Relaxed structures from a DFT study of Nb on Rh's site at the 1/2⟨110⟩ edge dislocation in Rh (Fm-3m)

They can include metastable forms and reference structures, such as a clean host or a free molecule. Learned potentials proposed many of the starting structures, and made any amorphous part.

The defect in the dipole's cell (NbRh743), relaxed in PBEsol with the first 500 atoms held:
744
Lattice="41.6992 0 0 0.0692 26.1953 2.3156 0 0 9.2623" pbc="T T T"
Rh 16.78 1.034 0.742
Rh 36.153 1.019 0.745
Rh 14 1.176 0.719
Rh 38.925 1.153 0.724
Rh 0.006 1.285 0.7
Rh 11.214 1.309 0.691
Rh 2.791 1.379 0.671
Rh 5.601 1.407 0.656
Rh 8.422 1.389 0.664
Rh 30.493 7.317 0.715
Rh 33.156 7.396 0.716
Rh 35.806 7.503 0.72
Rh 38.43 7.634 0.739
Rh 25.084 0.738 0.801
Rh 27.861 0.737 0.801
Rh 22.314 0.795 0.788
Rh 30.628 0.792 0.788
Rh 19.55 0.901 0.766
Rh 33.389 0.894 0.767
Rh 14.578 7.658 0.751
Rh 12.017 7.824 0.811
Rh 41.007 7.792 0.788
Rh 1.848 7.905 0.868
Rh 4.384 7.889 0.949
Rh 9.481 7.899 0.9
Rh 6.939 7.875 0.963
Rh 7.033 3.547 1.344
Rh 12.718 3.399 1.441
Rh 1.308 3.503 1.411
Rh 9.903 3.521 1.391
Rh 4.162 3.551 1.354
Rh 23.738 2.932 1.529
Rh 26.478 2.904 1.532
Rh 29.216 2.93 1.529
Rh 20.998 3.008 1.517
Rh 31.953 3.004 1.519
Rh 18.252 3.119 1.499
Rh 34.696 3.109 1.502
Rh 37.447 3.234 1.481
Rh 15.493 3.253 1.474
Rh 40.213 3.371 1.452
Rh 31.776 9.541 1.483
Rh 34.407 9.638 1.492
Rh 37.022 9.764 1.509
Rh 13.395 9.936 1.548
Rh 39.62 9.91 1.537
Rh 34.248 16.243 1.51
Rh 36.844 16.389 1.54
Rh 0.509 10.043 1.577
Rh 3.093 10.103 1.615
Rh 5.663 10.103 1.632
Rh 8.229 10.099 1.623
Rh 10.809 10.058 1.59
Rh 39.457 16.518 1.558
Rh 0.388 16.619 1.567
Rh 10.941 16.633 1.568
Rh 3.026 16.684 1.574
Rh 5.665 16.708 1.577
Rh 8.304 16.691 1.575
Rh 5.607 5.671 1.94
Rh 2.731 5.662 2.002
Rh 8.459 5.662 1.965
Rh 11.401 5.601 2.108
Rh 16.992 5.339 2.244
Rh 35.967 5.327 2.25
Rh 14.24 5.472 2.208
Rh 38.702 5.452 2.223
Rh 41.498 5.583 2.156
Rh 7.062 25.436 2.25
Rh 22.426 5.138 2.272
Rh 25.132 5.09 2.277
Rh 27.836 5.09 2.277
Rh 30.541 5.136 2.273
Rh 19.714 5.225 2.262
Rh 33.25 5.219 2.264
Rh 33.052 11.78 2.257
Rh 35.662 11.901 2.276
Rh 38.263 12.043 2.299
Rh 12.157 12.201 2.336
Rh 40.862 12.181 2.328
Rh 35.438 18.519 2.309
Rh 38.056 18.652 2.33
Rh 1.667 18.846 2.336
Rh 40.704 18.763 2.335
Rh 4.334 18.893 2.336
Rh 7.002 18.897 2.336
Rh 9.669 18.858 2.336
Rh 34.92 25 2.33
Rh 37.693 25.135 2.309
Rh 15.367 25.154 2.306
Rh 12.598 25.284 2.283
Rh 40.458 25.262 2.287
Rh 1.52 25.368 2.266
Rh 4.286 25.429 2.251
Rh 9.834 25.385 2.261
Rh 1.765 12.274 2.36
Rh 4.365 12.309 2.383
Rh 6.959 12.308 2.386
Rh 9.555 12.281 2.368
Rh 29.353 24.784 2.384
Rh 32.139 24.871 2.355
Rh 15.391 1.105 3.046
Rh 37.538 1.086 3.05
Rh 12.607 1.247 3.021
Rh 40.314 1.221 3.028
Rh 1.398 1.339 3
Rh 4.191 1.401 2.976
Rh 7.014 1.404 2.972
Rh 9.82 1.358 2.991
Rh 29.16 7.291 3.031
Rh 31.826 7.352 3.031
Rh 34.484 7.447 3.033
Rh 15.878 7.583 3.05
Rh 37.122 7.566 3.042
Rh 34.305 14.039 3.05
Rh 26.473 0.73 3.118
Rh 20.932 0.843 3.093
Rh 23.698 0.76 3.112
Rh 29.246 0.758 3.112
Rh 32.009 0.839 3.093
Rh 18.166 0.966 3.069
Rh 34.77 0.955 3.071
Rh 13.291 7.742 3.093
Rh 39.725 7.71 3.074
Rh 0.58 7.864 3.14
Rh 36.904 14.182 3.078
Rh 39.507 14.319 3.099
Rh 0.423 14.427 3.116
Rh 10.9 14.44 3.12
Rh 3.044 14.491 3.131
Rh 5.663 14.512 3.139
Rh 8.281 14.496 3.134
Rh 36.52 20.767 3.131
Rh 39.245 20.887 3.111
Rh 0.26 20.987 3.099
Rh 11.084 21.003 3.098
Rh 2.967 21.057 3.092
Rh 5.671 21.086 3.089
Rh 8.376 21.067 3.091
Rh 3.115 7.908 3.229
Rh 10.748 7.88 3.169
Rh 33.753 20.635 3.176
Rh 5.66 7.875 3.282
Rh 8.213 7.888 3.255
Rh 2.727 3.541 3.696
Rh 5.598 3.55 3.658
Rh 8.47 3.543 3.677
Rh 11.318 3.47 3.736
Rh 25.108 2.911 3.847
Rh 27.847 2.91 3.847
Rh 22.369 2.965 3.84
Rh 30.584 2.962 3.841
Rh 19.627 3.06 3.824
Rh 33.324 3.054 3.827
Rh 16.875 3.184 3.803
Rh 36.07 3.17 3.808
Rh 14.108 3.325 3.774
Rh 38.828 3.302 3.783
Rh 41.604 3.441 3.75
Rh 33.093 9.586 3.803
Rh 35.717 9.698 3.815
Rh 38.323 9.835 3.837
Rh 35.545 16.317 3.842
Rh 1.567 23.199 3.843
Rh 9.782 23.215 3.841
Rh 4.304 23.256 3.836
Rh 7.043 23.263 3.835
Rh 12.102 10.006 3.884
Rh 40.914 9.983 3.872
Rh 1.802 10.084 3.913
Rh 4.38 10.106 3.942
Rh 6.945 10.101 3.946
Rh 9.517 10.087 3.924
Rh 38.149 16.457 3.866
Rh 40.77 16.573 3.879
Rh 1.706 16.656 3.886
Rh 4.346 16.701 3.892
Rh 6.985 16.704 3.892
Rh 9.623 16.667 3.887
Rh 32.239 22.713 3.938
Rh 35.018 22.852 3.903
Rh 37.778 22.985 3.877
Rh 12.524 23.124 3.856
Rh 40.526 23.104 3.858
Rh 9.921 5.642 4.338
Rh 4.181 5.672 4.271
Rh 7.027 5.668 4.258
Rh 1.252 5.631 4.398
Rh 15.623 5.404 4.545
Rh 12.839 5.542 4.488
Rh 40.089 5.519 4.515
Rh 23.779 5.109 4.591
Rh 26.484 5.084 4.593
Rh 29.188 5.107 4.591
Rh 21.071 5.178 4.583
Rh 31.895 5.173 4.585
Rh 18.355 5.279 4.57
Rh 34.607 5.27 4.573
Rh 37.33 5.388 4.554
Rh 34.359 11.836 4.581
Rh 36.964 11.971 4.602
Rh 39.562 12.115 4.629
Rh 34.145 18.441 4.602
Rh 36.742 18.589 4.638
Rh 39.378 18.711 4.65
Rh 16.755 25.083 4.633
Rh 36.308 25.068 4.635
Rh 13.981 25.221 4.61
Rh 39.076 25.2 4.614
Rh 0.14 25.319 4.592
Rh 11.216 25.34 4.587
Rh 2.901 25.405 4.573
Rh 5.673 25.44 4.565
Rh 8.449 25.417 4.569
Rh 0.464 12.235 4.659
Rh 10.856 12.248 4.668
Rh 3.066 12.298 4.689
Rh 5.662 12.311 4.703
Rh 8.256 12.3 4.695
Rh 0.334 18.808 4.651
Rh 11.001 18.823 4.651
Rh 3 18.874 4.652
Rh 5.669 18.9 4.652
Rh 8.336 18.883 4.652
Rh 30.748 24.82 4.686
Rh 33.53 24.933 4.658
Rh 0.006 1.285 5.331
Rh 11.214 1.309 5.322
Rh 2.791 1.379 5.302
Rh 5.601 1.407 5.287
Rh 8.422 1.389 5.295
Rh 30.493 7.317 5.347
Rh 33.156 7.396 5.347
Rh 25.084 0.738 5.432
Rh 27.861 0.737 5.432
Rh 22.314 0.795 5.419
Rh 30.628 0.792 5.419
Rh 19.55 0.901 5.397
Rh 33.389 0.894 5.398
Rh 16.78 1.034 5.373
Rh 36.153 1.019 5.376
Rh 14 1.176 5.35
Rh 38.925 1.153 5.355
Rh 35.806 7.503 5.351
Rh 38.43 7.634 5.37
Rh 14.578 7.658 5.382
Rh 12.017 7.824 5.443
Rh 41.007 7.792 5.419
Rh 35.604 14.11 5.38
Rh 38.204 14.253 5.405
Rh 40.813 14.378 5.423
Rh 1.733 14.465 5.44
Rh 9.59 14.474 5.443
Rh 37.885 20.829 5.435
Rh 40.603 20.94 5.42
Rh 1.614 21.026 5.41
Rh 9.729 21.04 5.409
Rh 12.44 20.958 5.419
Rh 4.32 21.077 5.406
Rh 7.023 21.083 5.405
Rh 1.848 7.905 5.5
Rh 9.481 7.899 5.531
Rh 4.354 14.506 5.452
Rh 6.972 14.509 5.454
Rh 35.145 20.702 5.464
Rh 4.384 7.889 5.58
Rh 6.939 7.875 5.594
Rh 1.308 3.503 6.042
Rh 7.033 3.547 5.975
Rh 9.903 3.521 6.022
Rh 4.162 3.551 5.985
Rh 20.998 3.008 6.148
Rh 18.252 3.119 6.13
Rh 34.696 3.109 6.133
Rh 37.447 3.234 6.112
Rh 15.493 3.252 6.105
Rh 12.718 3.399 6.072
Rh 40.213 3.371 6.083
Rh 31.776 9.541 6.114
Rh 34.407 9.638 6.123
Rh 37.022 9.764 6.14
Rh 34.248 16.243 6.141
Rh 5.673 23.266 6.15
Rh 23.738 2.932 6.16
Rh 26.478 2.904 6.163
Rh 29.216 2.93 6.161
Rh 31.953 3.004 6.15
Rh 13.395 9.936 6.179
Rh 39.62 9.91 6.169
Rh 0.509 10.043 6.208
Rh 3.093 10.103 6.246
Rh 10.809 10.058 6.221
Rh 36.844 16.389 6.171
Rh 39.457 16.518 6.189
Rh 0.388 16.619 6.198
Rh 10.941 16.633 6.199
Rh 3.026 16.684 6.205
Rh 5.665 16.708 6.208
Rh 8.304 16.691 6.206
Rh 33.633 22.782 6.235
Rh 36.4 22.92 6.205
Rh 39.153 23.047 6.183
Rh 13.897 23.066 6.181
Rh 0.198 23.155 6.166
Rh 2.935 23.233 6.154
Rh 8.413 23.245 6.153
Rh 11.152 23.174 6.163
Rh 5.663 10.103 6.263
Rh 8.229 10.099 6.254
Rh 2.731 5.662 6.633
Rh 5.607 5.671 6.571
Rh 8.459 5.662 6.597
Rh 11.401 5.601 6.739
Rh 14.24 5.472 6.839
Rh 41.498 5.583 6.787
Rh 22.426 5.138 6.903
Rh 25.132 5.09 6.908
Rh 27.836 5.09 6.908
Rh 30.541 5.136 6.904
Rh 19.714 5.225 6.893
Rh 33.25 5.219 6.895
Rh 16.992 5.339 6.875
Rh 35.967 5.327 6.881
Rh 38.702 5.452 6.854
Rh 33.052 11.78 6.888
Rh 35.662 11.901 6.907
Rh 38.263 12.043 6.93
Rh 35.438 18.519 6.94
Rh 37.693 25.135 6.94
Rh 15.367 25.154 6.937
Rh 12.598 25.284 6.914
Rh 40.458 25.262 6.919
Rh 1.52 25.368 6.897
Rh 4.286 25.429 6.883
Rh 7.062 25.436 6.881
Rh 9.834 25.385 6.892
Rh 12.157 12.201 6.967
Rh 40.862 12.181 6.959
Rh 1.765 12.274 6.991
Rh 4.365 12.309 7.014
Rh 6.959 12.308 7.017
Rh 9.555 12.281 6.999
Rh 38.056 18.652 6.961
Rh 1.667 18.846 6.967
Rh 40.704 18.763 6.967
Rh 4.334 18.893 6.967
Rh 7.002 18.897 6.967
Rh 9.669 18.858 6.967
Rh 29.353 24.784 7.015
Rh 32.139 24.871 6.986
Rh 34.92 25 6.961
Rh 1.398 1.339 7.631
Rh 4.191 1.401 7.607
Rh 7.014 1.404 7.603
Rh 9.82 1.358 7.622
Rh 26.473 0.73 7.749
Rh 20.932 0.843 7.724
Rh 23.698 0.76 7.743
Rh 29.246 0.758 7.742
Rh 32.009 0.839 7.724
Rh 18.166 0.966 7.7
Rh 34.77 0.955 7.702
Rh 15.391 1.105 7.677
Rh 37.538 1.086 7.681
Rh 12.607 1.247 7.652
Rh 40.314 1.221 7.659
Rh 29.16 7.291 7.662
Rh 31.826 7.352 7.662
Rh 34.484 7.447 7.663
Rh 15.878 7.583 7.681
Rh 37.122 7.566 7.673
Rh 13.291 7.742 7.723
Rh 39.725 7.71 7.705
Rh 34.305 14.039 7.682
Rh 36.904 14.182 7.709
Rh 39.507 14.319 7.73
Rh 0.423 14.427 7.747
Rh 39.245 20.887 7.742
Rh 0.26 20.987 7.73
Rh 11.084 21.003 7.729
Rh 2.967 21.057 7.723
Rh 5.671 21.086 7.721
Rh 8.376 21.067 7.722
Rh 0.58 7.864 7.771
Rh 10.748 7.88 7.8
Rh 10.9 14.44 7.751
Rh 3.044 14.491 7.762
Rh 5.663 14.512 7.77
Rh 8.281 14.496 7.765
Rh 33.753 20.635 7.808
Rh 36.52 20.767 7.763
Rh 3.115 7.909 7.86
Rh 5.66 7.875 7.913
Rh 8.213 7.888 7.885
Rh 2.727 3.541 8.327
Rh 5.598 3.55 8.288
Rh 8.47 3.543 8.308
Rh 16.874 3.183 8.434
Rh 36.07 3.17 8.439
Rh 14.108 3.325 8.405
Rh 38.828 3.302 8.414
Rh 41.604 3.441 8.381
Rh 11.318 3.469 8.366
Rh 33.093 9.586 8.434
Rh 35.717 9.698 8.446
Rh 25.108 2.911 8.478
Rh 27.847 2.91 8.478
Rh 22.369 2.965 8.471
Rh 30.584 2.962 8.472
Rh 19.627 3.06 8.455
Rh 33.324 3.054 8.457
Rh 38.323 9.835 8.468
Rh 12.102 10.006 8.515
Rh 40.914 9.983 8.503
Rh 1.802 10.084 8.544
Rh 35.545 16.317 8.473
Rh 38.149 16.457 8.497
Rh 40.77 16.573 8.51
Rh 1.706 16.656 8.517
Rh 4.346 16.701 8.523
Rh 6.985 16.704 8.523
Rh 9.623 16.667 8.518
Rh 35.018 22.852 8.534
Rh 37.778 22.985 8.508
Rh 12.524 23.124 8.487
Rh 40.526 23.104 8.489
Rh 1.567 23.199 8.474
Rh 9.782 23.215 8.472
Rh 4.304 23.256 8.467
Rh 7.043 23.263 8.466
Rh 4.38 10.106 8.573
Rh 6.945 10.101 8.577
Rh 9.517 10.087 8.555
Rh 32.239 22.713 8.569
Rh 4.181 5.672 8.902
Rh 7.027 5.668 8.889
Rh 1.251 5.631 9.029
Rh 9.921 5.642 8.969
Rh 12.839 5.542 9.119
Rh 40.089 5.519 9.145
Rh 23.779 5.109 9.221
Rh 26.484 5.084 9.224
Rh 29.188 5.107 9.222
Rh 21.071 5.178 9.214
Rh 31.895 5.173 9.216
Rh 18.355 5.279 9.201
Rh 34.607 5.27 9.204
Rh 15.623 5.404 9.176
Rh 37.33 5.388 9.185
Rh 34.359 11.836 9.212
Rh 36.964 11.971 9.233
Rh 34.145 18.441 9.233
Rh 13.981 25.221 9.241
Rh 39.076 25.2 9.245
Rh 0.14 25.319 9.223
Rh 11.216 25.34 9.218
Rh 2.901 25.405 9.204
Rh 5.673 25.44 9.196
Rh 8.449 25.417 9.2
Rh 39.562 12.115 9.259
Rh 0.464 12.235 9.29
Rh 10.856 12.248 9.299
Rh 3.066 12.298 9.32
Rh 5.662 12.311 9.334
Rh 8.256 12.3 9.326
Rh 36.742 18.589 9.269
Rh 39.378 18.711 9.28
Rh 0.334 18.808 9.282
Rh 11.001 18.823 9.282
Rh 3 18.874 9.282
Rh 5.669 18.9 9.283
Rh 8.336 18.883 9.282
Rh 30.748 24.82 9.317
Rh 33.53 24.933 9.288
Rh 16.755 25.083 9.264
Rh 36.308 25.068 9.266
Rh 35.604 14.11 10.011
Rh 38.204 14.253 10.035
Rh 1.614 21.026 10.041
Rh 9.729 21.04 10.04
Rh 12.44 20.958 10.05
Rh 4.32 21.078 10.036
Rh 7.023 21.083 10.036
Rh 40.813 14.378 10.054
Rh 1.733 14.465 10.071
Rh 4.354 14.506 10.083
Rh 6.972 14.509 10.085
Rh 9.59 14.474 10.074
Rh 35.145 20.702 10.095
Rh 37.885 20.829 10.066
Rh 40.603 20.94 10.051
Rh 36.4 22.92 10.836
Rh 39.153 23.047 10.813
Rh 13.897 23.066 10.812
Rh 0.198 23.155 10.796
Rh 2.935 23.233 10.785
Rh 8.413 23.245 10.784
Rh 11.152 23.174 10.794
Rh 5.673 23.266 10.781
Rh 33.633 22.782 10.866
Rh 22.492 7.32 0.715
Rh 25.158 7.275 0.715
Rh 27.826 7.275 0.715
Rh 19.832 7.401 0.717
Rh 17.188 7.516 0.725
Rh 23.941 16.083 1.425
Rh 29.084 16.067 1.434
Rh 21.223 9.543 1.484
Rh 23.861 9.482 1.477
Rh 26.499 9.463 1.474
Rh 29.138 9.481 1.476
Rh 18.597 9.648 1.495
Rh 15.987 9.781 1.515
Rh 21.356 16.128 1.465
Rh 31.664 16.115 1.469
Rh 18.768 16.251 1.504
Rh 16.172 16.404 1.538
Rh 13.565 16.535 1.556
Rh 25.239 18.3 2.095
Rh 27.793 18.287 2.096
Rh 25.192 11.667 2.228
Rh 27.812 11.663 2.228
Rh 30.433 11.698 2.24
Rh 22.686 18.28 2.152
Rh 30.331 18.264 2.172
Rh 20.145 18.369 2.238
Rh 22.575 11.683 2.255
Rh 19.96 11.789 2.256
Rh 17.35 11.913 2.275
Rh 14.753 12.063 2.303
Rh 32.868 18.36 2.255
Rh 17.584 18.529 2.299
Rh 14.97 18.67 2.327
Rh 12.328 18.781 2.334
Rh 18.147 25.011 2.329
Rh 23.725 24.791 2.387
Rh 26.543 24.767 2.397
Rh 20.931 24.878 2.359
Rh 23.825 7.291 3.03
Rh 26.492 7.269 3.03
Rh 21.16 7.355 3.031
Rh 18.507 7.455 3.035
Rh 21.31 13.935 3.017
Rh 23.91 13.877 2.99
Rh 26.506 13.863 2.975
Rh 29.103 13.869 2.988
Rh 31.705 13.924 3.018
Rh 18.71 14.047 3.045
Rh 16.113 14.197 3.076
Rh 13.512 14.337 3.1
Rh 16.528 20.783 3.135
Rh 13.799 20.906 3.111
Rh 19.302 20.646 3.193
Rh 22.221 20.54 3.339
Rh 30.872 20.532 3.308
Rh 25.117 20.509 3.418
Rh 27.957 20.499 3.418
Rh 25.245 16.075 3.733
Rh 27.8 16.068 3.736
Rh 22.541 9.508 3.797
Rh 25.18 9.468 3.79
Rh 27.819 9.467 3.789
Rh 30.458 9.506 3.795
Rh 19.908 9.593 3.804
Rh 17.289 9.711 3.818
Rh 14.689 9.857 3.845
Rh 22.651 16.092 3.757
Rh 30.372 16.081 3.764
Rh 20.043 16.181 3.797
Rh 32.957 16.172 3.805
Rh 17.467 16.329 3.838
Rh 14.87 16.473 3.863
Rh 12.253 16.589 3.878
Rh 20.827 22.716 3.947
Rh 18.039 22.864 3.907
Rh 15.275 23.004 3.877
Rh 23.674 22.636 4.006
Rh 26.543 22.625 4.026
Rh 29.409 22.626 3.995
Rh 23.956 18.284 4.428
Rh 26.513 18.299 4.401
Rh 29.063 18.267 4.444
Rh 26.504 11.66 4.541
Rh 29.123 11.675 4.549
Rh 21.416 18.299 4.507
Rh 31.597 18.295 4.531
Rh 21.265 11.741 4.568
Rh 23.886 11.68 4.555
Rh 31.743 11.733 4.564
Rh 18.65 11.845 4.579
Rh 16.049 11.986 4.604
Rh 13.454 12.137 4.634
Rh 18.871 18.445 4.592
Rh 16.282 18.604 4.633
Rh 13.652 18.729 4.647
Rh 22.326 24.824 4.689
Rh 25.13 24.773 4.71
Rh 27.953 24.769 4.708
Rh 19.539 24.939 4.659
Rh 22.492 7.321 5.345
Rh 25.158 7.274 5.346
Rh 27.825 7.277 5.346
Rh 19.831 7.401 5.348
Rh 22.611 13.901 5.315
Rh 25.211 13.864 5.296
Rh 27.803 13.863 5.296
Rh 30.404 13.889 5.317
Rh 20.006 13.979 5.347
Rh 33.006 13.975 5.35
Rh 17.19 7.518 5.356
Rh 17.412 14.121 5.378
Rh 14.814 14.27 5.404
Rh 12.207 14.394 5.425
Rh 15.161 20.847 5.437
Rh 32.338 20.574 5.542
Rh 17.909 20.714 5.474
Rh 20.743 20.578 5.566
Rh 23.705 20.528 5.705
Rh 26.534 20.503 5.744
Rh 29.398 20.506 5.696
Rh 26.511 16.07 6.047
Rh 21.225 9.543 6.116
Rh 23.859 9.48 6.108
Rh 26.5 9.461 6.104
Rh 29.139 9.481 6.107
Rh 18.596 9.647 6.126
Rh 15.986 9.781 6.146
Rh 21.355 16.123 6.093
Rh 23.943 16.078 6.054
Rh 29.083 16.066 6.059
Rh 31.664 16.115 6.099
Rh 18.767 16.247 6.134
Rh 16.172 16.403 6.165
Rh 13.565 16.535 6.186
Rh 19.431 22.786 6.24
Rh 16.655 22.935 6.206
Rh 25.116 22.639 6.337
Rh 27.975 22.621 6.333
Rh 22.242 22.659 6.288
Rh 30.834 22.656 6.278
Rh 25.226 18.3 6.722
Rh 27.791 18.282 6.73
Rh 22.674 18.289 6.781
Rh 30.33 18.263 6.801
Rh 25.204 11.643 6.855
Rh 22.576 11.706 6.873
Rh 27.815 11.662 6.859
Rh 30.434 11.697 6.871
Rh 19.948 11.765 6.882
Rh 17.347 11.913 6.907
Rh 14.752 12.062 6.934
Rh 20.144 18.358 6.873
Rh 32.867 18.36 6.886
Rh 17.581 18.526 6.933
Rh 14.97 18.67 6.957
Rh 12.328 18.781 6.965
Rh 23.723 24.791 7.017
Rh 26.544 24.768 7.029
Rh 20.933 24.876 6.989
Rh 18.147 25.011 6.961
Rh 21.306 13.929 7.645
Rh 23.911 13.88 7.619
Rh 26.508 13.858 7.607
Rh 29.105 13.867 7.619
Rh 31.706 13.924 7.649
Rh 23.824 7.292 7.661
Rh 26.492 7.269 7.662
Rh 21.161 7.356 7.662
Rh 18.507 7.454 7.666
Rh 18.707 14.044 7.677
Rh 16.112 14.195 7.706
Rh 13.512 14.337 7.731
Rh 13.799 20.906 7.742
Rh 19.317 20.641 7.827
Rh 16.53 20.783 7.767
Rh 30.872 20.531 7.938
Rh 22.225 20.544 7.967
Rh 27.957 20.499 8.047
Rh 25.118 20.51 8.052
Rh 22.541 9.514 8.428
Rh 25.179 9.466 8.423
Rh 27.818 9.467 8.422
Rh 30.458 9.506 8.426
Rh 19.909 9.589 8.437
Nb 22.655 16.12 8.386
Rh 25.232 16.074 8.363
Rh 27.816 16.066 8.367
Rh 30.371 16.08 8.395
Rh 20.061 16.176 8.43
Rh 32.952 16.171 8.436
Rh 17.289 9.711 8.451
Rh 14.689 9.857 8.477
Rh 17.453 16.33 8.47
Rh 14.873 16.473 8.494
Rh 12.257 16.588 8.509
Rh 18.041 22.861 8.536
Rh 15.275 23.003 8.508
Rh 23.673 22.638 8.633
Rh 29.409 22.626 8.625
Rh 20.83 22.719 8.575
Rh 26.541 22.625 8.659
Rh 26.523 18.299 9.029
Rh 21.408 18.319 9.14
Rh 23.98 18.296 9.077
Rh 29.068 18.27 9.076
Rh 21.267 11.741 9.196
Rh 23.884 11.681 9.18
Rh 26.501 11.661 9.173
Rh 29.122 11.675 9.18
Rh 31.743 11.733 9.195
Rh 18.654 11.847 9.211
Rh 16.05 11.987 9.235
Rh 31.599 18.294 9.163
Rh 18.863 18.441 9.223
Rh 13.455 12.136 9.266
Rh 16.279 18.606 9.265
Rh 13.651 18.729 9.278
Rh 22.326 24.826 9.321
Rh 25.131 24.772 9.342
Rh 27.954 24.769 9.34
Rh 19.539 24.941 9.289
Rh 22.611 13.9 9.947
Rh 25.208 13.868 9.926
Rh 27.803 13.865 9.924
Rh 30.404 13.889 9.949
Rh 20.011 13.985 9.977
Rh 33.006 13.974 9.981
Rh 17.412 14.124 10.006
Rh 14.814 14.27 10.036
Rh 12.207 14.394 10.057
Rh 17.914 20.715 10.104
Rh 15.16 20.848 10.068
Rh 20.746 20.612 10.22
Rh 32.335 20.574 10.173
Rh 23.67 20.524 10.345
Rh 29.398 20.507 10.328
Rh 26.535 20.504 10.374
Rh 26.513 16.073 10.678
Rh 16.655 22.935 10.837
Rh 22.244 22.674 10.925
Rh 30.833 22.656 10.91
Rh 19.43 22.791 10.872
Rh 25.108 22.629 10.968
Rh 27.975 22.621 10.965
